Relaxed crystal structures

MoCoPt2 (P63/mmc), relaxed in r2SCAN:
{"group": "P6_3/mmc", "cell": {"a": 4.14, "c": 8.129}, "sites": [["Mo", "2c", "1/3", "2/3", 0.25], ["Co", "2b", 0, 0, 0.25], ["Pt", "4f", "1/3", "2/3", 0.5848]]}

MoCoPt2 (I4/mmm), relaxed in r2SCAN:
{"group": "I4/mmm", "cell": {"a": 3.806, "c": 7.877}, "sites": [["Mo", "2a", 0, 0, 0], ["Co", "2b", 0, 0, 0.5], ["Pt", "4d", 0, 0.5, 0.25]]}

MoCoPt2 (Pmmn), relaxed in r2SCAN:
{"group": "Pmmn", "origin": 1, "cell": {"a": 5.375, "b": 4.42, "c": 4.785}, "sites": [["Mo", "2a", 0, 0, 0.6563], ["Co", "2b", 0, 0.5, 0.3352], ["Pt", "4f", 0.2496, 0, 0.1727]]}

MoCoPt2 (Pmma), relaxed in r2SCAN:
{"group": "Pmma", "cell": {"a": 4.415, "b": 2.72, "c": 9.539}, "sites": [["Mo", "2f", 0.25, 0.5, 0.9156], ["Co", "2f", 0.25, 0.5, 0.4213], ["Pt", "2e", 0.25, 0, 0.1719], ["Pt", "2e", 0.25, 0, 0.6564]]}

MoCoPt2 (Pmma), relaxed in r2SCAN:
{"group": "Pmma", "cell": {"a": 4.415, "b": 5.39, "c": 4.816}, "sites": [["Mo", "2e", 0.25, 0, 0.8315], ["Co", "2f", 0.25, 0.5, 0.8386], ["Pt", "4k", 0.25, 0.2555, 0.326]]}

MoCoPt2 (P-1), relaxed in r2SCAN:
{"group": "P-1", "cell": {"a": 4.848, "b": 4.828, "c": 55.657, "alpha": 88.12, "beta": 91.35, "gamma": 120.13}, "sites": [["Co", "1a", 0, 0, 0], ["Co", "1d", 0.5, 0, 0], ["Co", "1c", 0, 0.5, 0], ["Co", "1e", 0.5, 0.5, 0], ["Co", "2i", 0.1694, 0.3239, 0.0367], ["Co", "2i", 0.6747, 0.3244, 0.0367], ["Co", "2i", 0.1699, 0.8212, 0.0368], ["Co", "2i", 0.6704, 0.8221, 0.0375], ["Co", "2i", 0.3476, 0.1509, 0.0713], ["Co", "2i", 0.8456, 0.1454, 0.0747], ["Co", "2i", 0.3428, 0.6484, 0.0745], ["Co", "2i", 0.8445, 0.6469, 0.0744], ["Mo", "2i", 0.3305, 0.1209, 0.1144], ["Pt", "2i", 0.6636, 0.7915, 0.1146], ["Pt", "2i", -0.0045, 0.4566, 0.1147], ["Mo", "2i", 0.6519, 0.1121, 0.154], ["Pt", "2i", -0.0031, 0.786, 0.1553], ["Pt", "2i", 0.3221, 0.436, 0.1551], ["Mo", "2i", 0.0062, 0.0976, 0.1963], ["Pt", "2i", 0.3367, 0.7717, 0.1955], ["Pt", "2i", 0.6624, 0.4238, 0.1955], ["Mo", "2i", 0.3196, 0.0852, 0.2353], ["Pt", "2i", 0.6635, 0.7587, 0.2363], ["Pt", "2i", -0.0103, 0.4112, 0.2363], ["Mo", "2i", 0.6746, 0.0716, 0.2776], ["Pt", "2i", 0.0041, 0.7456, 0.2766], ["Pt", "2i", 0.3305, 0.3983, 0.2766], ["Mo", "2i", -0.0137, 0.0591, 0.3165], ["Pt", "2i", 0.3307, 0.7326, 0.3174], ["Pt", "2i", 0.6568, 0.3849, 0.3174], ["Mo", "2i", 0.3427, 0.0454, 0.3588], ["Pt", "2i", 0.672, 0.7195, 0.3578], ["Pt", "2i", -0.0018, 0.372, 0.3578], ["Mo", "2i", 0.654, 0.0329, 0.3977], ["Pt", "2i", -0.0014, 0.7064, 0.3986], ["Pt", "2i", 0.3248, 0.3588, 0.3986], ["Mo", "2i", 0.0103, 0.0193, 0.44], ["Pt", "2i", 0.3397, 0.6934, 0.439], ["Pt", "2i", 0.6659, 0.3458, 0.439], ["Mo", "2i", 0.3218, 0.0067, 0.4788], ["Pt", "2i", 0.6663, 0.6803, 0.4798], ["Pt", "2i", -0.0075, 0.3327, 0.4798]]}

MoCoPt2 (C2/m), relaxed in r2SCAN:
{"group": "C2/m", "cell": {"a": 11.759, "b": 3.952, "c": 43.695, "beta": 89.83}, "sites": [["Mo", "4i", 0.9181, 0, 0.0218], ["Pt", "4i", 0.2519, 0, 0.0228], ["Pt", "4i", 0.5818, 0, 0.0219], ["Mo", "4i", 0.7487, 0, 0.0676], ["Pt", "4i", 0.085, 0, 0.0675], ["Pt", "4i", 0.4149, 0, 0.0666], ["Mo", "4i", 0.585, 0, 0.1112], ["Pt", "4i", 0.9186, 0, 0.1122], ["Pt", "4i", 0.2486, 0, 0.1113], ["Mo", "4i", 0.4155, 0, 0.157], ["Pt", "4i", 0.7517, 0, 0.1569], ["Pt", "4i", 0.0817, 0, 0.156], ["Mo", "4i", 0.2518, 0, 0.2006], ["Pt", "4i", 0.5854, 0, 0.2016], ["Pt", "4i", 0.9153, 0, 0.2007], ["Mo", "4i", 0.0826, 0, 0.2464], ["Pt", "4i", 0.4186, 0, 0.2462], ["Pt", "4i", 0.7484, 0, 0.2454], ["Mo", "4i", 0.9188, 0, 0.2902], ["Pt", "4i", 0.2524, 0, 0.291], ["Pt", "4i", 0.5819, 0, 0.2902], ["Mo", "4i", 0.7491, 0, 0.3357], ["Pt", "4i", 0.086, 0, 0.3355], ["Pt", "4i", 0.4146, 0, 0.335], ["Mo", "4i", 0.5836, 0, 0.3792], ["Pt", "4i", 0.919, 0, 0.3804], ["Pt", "4i", 0.2471, 0, 0.3797], ["Co", "4i", 0.4161, 0, 0.42], ["Co", "4i", 0.7496, 0, 0.4201], ["Co", "4i", 0.0859, 0, 0.4199], ["Co", "4i", 0.2502, 0, 0.4515], ["Co", "4i", 0.5833, 0, 0.4514], ["Co", "4i", 0.9184, 0, 0.4512], ["Co", "4i", 0.0836, 0, 0.4841], ["Co", "4i", 0.4167, 0, 0.4837], ["Co", "4i", 0.7501, 0, 0.4838]]}

MoCoPt2 (C2/m), relaxed in r2SCAN:
{"group": "C2/m", "cell": {"a": 9.18, "b": 2.76, "c": 89.036, "beta": 92.14}, "sites": [["Pt", "4i", 0.8693, 0, 0.0066], ["Mo", "4i", 0.5998, 0, 0.0201], ["Pt", "4i", 0.3303, 0, 0.0336], ["Pt", "4i", 0.0688, 0, 0.0467], ["Mo", "4i", 0.7993, 0, 0.0602], ["Pt", "4i", 0.5298, 0, 0.0738], ["Pt", "4i", 0.2683, 0, 0.0869], ["Mo", "4i", 0.9989, 0, 0.1004], ["Pt", "4i", 0.7294, 0, 0.1139], ["Pt", "4i", 0.4679, 0, 0.127], ["Mo", "4i", 0.1984, 0, 0.1406], ["Pt", "4i", 0.9289, 0, 0.1541], ["Pt", "4i", 0.6674, 0, 0.1672], ["Mo", "4i", 0.3979, 0, 0.1807], ["Pt", "4i", 0.1284, 0, 0.1942], ["Pt", "4i", 0.8669, 0, 0.2074], ["Mo", "4i", 0.5974, 0, 0.2209], ["Pt", "4i", 0.3279, 0, 0.2344], ["Pt", "4i", 0.0664, 0, 0.2475], ["Mo", "4i", 0.7969, 0, 0.2611], ["Pt", "4i", 0.5273, 0, 0.2746], ["Pt", "4i", 0.2658, 0, 0.2877], ["Mo", "4i", 0.9964, 0, 0.3012], ["Pt", "4i", 0.7267, 0, 0.3147], ["Pt", "4i", 0.4653, 0, 0.3278], ["Mo", "4i", 0.1958, 0, 0.3415], ["Pt", "4i", 0.9264, 0, 0.3548], ["Pt", "4i", 0.6648, 0, 0.368], ["Mo", "4i", 0.3964, 0, 0.3815], ["Pt", "4i", 0.126, 0, 0.3951], ["Co", "4i", 0.8512, 0, 0.4061], ["Co", "4i", 0.5396, 0, 0.4177], ["Co", "4i", 0.2436, 0, 0.4256], ["Co", "4i", 0.939, 0, 0.4365], ["Co", "4i", 0.6433, 0, 0.4455], ["Co", "4i", 0.3421, 0, 0.4559], ["Co", "4i", 0.0459, 0, 0.4655], ["Co", "4i", 0.746, 0, 0.4754], ["Co", "4i", 0.4477, 0, 0.4853], ["Co", "4i", 0.1492, 0, 0.495]]}

MoCoPt2 (Cmcm), relaxed in r2SCAN:
{"group": "Cmcm", "cell": {"a": 5.378, "b": 9.596, "c": 4.416}, "sites": [["Mo", "4c", 0, 0.3305, 0.25], ["Co", "4c", 0, 0.8326, 0.25], ["Pt", "8g", 0.2486, 0.0884, 0.25]]}

MoCoPt2 (P21/m), relaxed in r2SCAN:
{"group": "P2_1/m", "cell": {"a": 5.51, "b": 4.434, "c": 4.679, "beta": 89.41}, "sites": [["Mo", "2e", 0.2461, 0.25, 0.3292], ["Pt", "2e", 0.7735, 0.25, 0.3373], ["Co", "2e", -0.0039, 0.25, 0.8391], ["Pt", "2e", 0.4964, 0.25, 0.8282]]}

MoCoPt2 (C2/m), relaxed in r2SCAN:
{"group": "C2/m", "cell": {"a": 8.681, "b": 3.968, "c": 19.738, "beta": 91.87}, "sites": [["Mo", "4i", 0.0524, 0, 0.0656], ["Mo", "4i", 0.1636, 0, 0.2007], ["Mo", "4i", 0.2712, 0, 0.3315], ["Co", "4i", 0.1389, 0, 0.4866], ["Co", "4i", 0.3181, 0, 0.585], ["Co", "4i", 0.4064, 0, 0.453], ["Pt", "4i", 0.0248, 0, 0.6235], ["Pt", "4i", 0.1368, 0, 0.756], ["Pt", "4i", 0.2465, 0, 0.8887], ["Pt", "4i", 0.3538, 0, 0.0216], ["Pt", "4i", 0.4267, 0, 0.7103], ["Pt", "4i", 0.4622, 0, 0.1548]]}
